Relaxed structures: Fm-3m CdO(100) on P2/c MgWO4(010)

2 cells of CdO(100) on 1 of MgWO4(010), with [010] along [100]; the film is strained by +4.3% and −1.0% in the plane and −1.1% along its normal. The learned potential PET-MAD placed the film on the substrate, for up to three pairs of terminations. DFT then relaxed up to 6 Å on each side of the interface, with the rest of the substrate held and the rest of the film rigid, and the same atoms of each slab alone.

The interface (20 Cd, 8 Mg, 52 O and 8 W atoms), relaxed in r2SCAN+rVV10:
88
Lattice="4.658 0 0 0.0375 4.9075 0 0 0 57.6" pbc="T T F"
O 1.235 4.578 6.65
O 3.467 2.796 6.654
Mg 4.661 1.234 7.199
W 2.349 3.686 7.712
O 3.353 0.274 8.232
O 1.312 2.193 8.234
O 3.372 2.739 9.416
O 1.337 4.63 9.412
W 2.339 1.23 9.883
Mg 0.028 3.682 10.675
O 3.526 0.475 10.986
O 1.146 1.978 10.984
O 3.554 2.936 12.345
O 1.161 4.426 12.345
Mg 0.009 1.227 12.622
W 2.357 3.681 13.454
O 3.345 0.318 13.881
O 1.331 2.136 13.881
O 3.364 2.771 15.092
O 1.35 4.59 15.092
W 2.338 1.227 15.519
Mg 0.028 3.681 16.351
O 3.535 0.482 16.628
O 1.142 1.972 16.628
O 3.554 2.936 17.996
O 1.161 4.426 17.996
Mg 0.009 1.227 18.273
W 2.357 3.681 19.105
O 3.345 0.318 19.532
O 1.331 2.136 19.532
O 3.364 2.771 20.743
O 1.35 4.59 20.743
W 2.338 1.227 21.17
Mg 0.028 3.681 22.002
O 3.535 0.482 22.279
O 1.142 1.972 22.279
O 3.524 2.939 23.634
O 1.139 4.418 23.695
Mg 4.66 1.228 23.936
W 2.374 3.681 24.773
O 3.308 0.327 25.183
O 1.313 2.144 25.203
O 3.364 2.796 26.368
O 1.292 4.637 26.494
W 2.278 1.252 26.835
Mg 4.545 3.651 27.715
O 3.528 0.517 27.892
O 1.28 2.201 27.96
O 4.151 3.292 29.799
Cd 4.126 0.871 30.092
Cd 1.857 3.247 30.094
O 1.756 0.674 30.241
Cd 1.787 0.782 32.432
O 4.112 0.804 32.407
O 1.816 3.209 32.391
Cd 4.149 3.269 32.363
O 1.792 0.792 34.704
Cd 4.121 0.792 34.704
Cd 1.811 3.246 34.704
O 4.14 3.246 34.704
Cd 1.792 0.792 37.029
O 4.121 0.792 37.029
O 1.811 3.246 37.029
Cd 4.14 3.246 37.029
O 1.792 0.792 39.355
Cd 4.121 0.792 39.355
Cd 1.811 3.246 39.355
O 4.14 3.246 39.355
Cd 1.792 0.792 41.681
O 4.121 0.792 41.681
O 1.811 3.246 41.681
Cd 4.14 3.246 41.681
O 1.792 0.792 44.007
Cd 4.121 0.792 44.007
Cd 1.811 3.246 44.007
O 4.14 3.246 44.007
Cd 1.792 0.792 46.333
O 4.121 0.792 46.333
O 1.811 3.246 46.333
Cd 4.14 3.246 46.333
O 1.793 0.792 48.632
Cd 4.122 0.791 48.641
Cd 1.812 3.245 48.641
O 4.141 3.246 48.632
Cd 1.793 0.793 50.934
O 4.119 0.791 50.946
O 1.809 3.245 50.946
Cd 4.141 3.247 50.934

The strained slab of Fm-3m CdO(100) alone (20 Cd and 20 O atoms), relaxed in r2SCAN+rVV10:
40
Lattice="4.658 0 0 0.0375 4.9075 0 0 0 34.56" pbc="T T F"
O 1.762 0.807 6.852
Cd 4.093 0.806 6.863
Cd 1.783 3.26 6.863
O 4.11 3.261 6.852
Cd 1.762 0.804 9.157
O 4.091 0.808 9.165
O 1.781 3.262 9.165
Cd 4.11 3.258 9.157
O 1.762 0.807 11.465
Cd 4.091 0.807 11.465
Cd 1.781 3.261 11.465
O 4.11 3.261 11.465
Cd 1.762 0.807 13.791
O 4.091 0.807 13.791
O 1.781 3.261 13.791
Cd 4.11 3.261 13.791
O 1.762 0.807 16.117
Cd 4.091 0.807 16.117
Cd 1.781 3.261 16.117
O 4.11 3.261 16.117
Cd 1.762 0.807 18.443
O 4.091 0.807 18.443
O 1.781 3.261 18.443
Cd 4.11 3.261 18.443
O 1.762 0.807 20.769
Cd 4.091 0.807 20.769
Cd 1.781 3.261 20.769
O 4.11 3.261 20.769
Cd 1.762 0.807 23.095
O 4.091 0.807 23.095
O 1.781 3.261 23.095
Cd 4.11 3.261 23.095
O 1.763 0.807 25.393
Cd 4.092 0.806 25.403
Cd 1.782 3.26 25.403
O 4.111 3.261 25.393
Cd 1.763 0.808 27.696
O 4.09 0.806 27.708
O 1.779 3.26 27.708
Cd 4.111 3.261 27.696
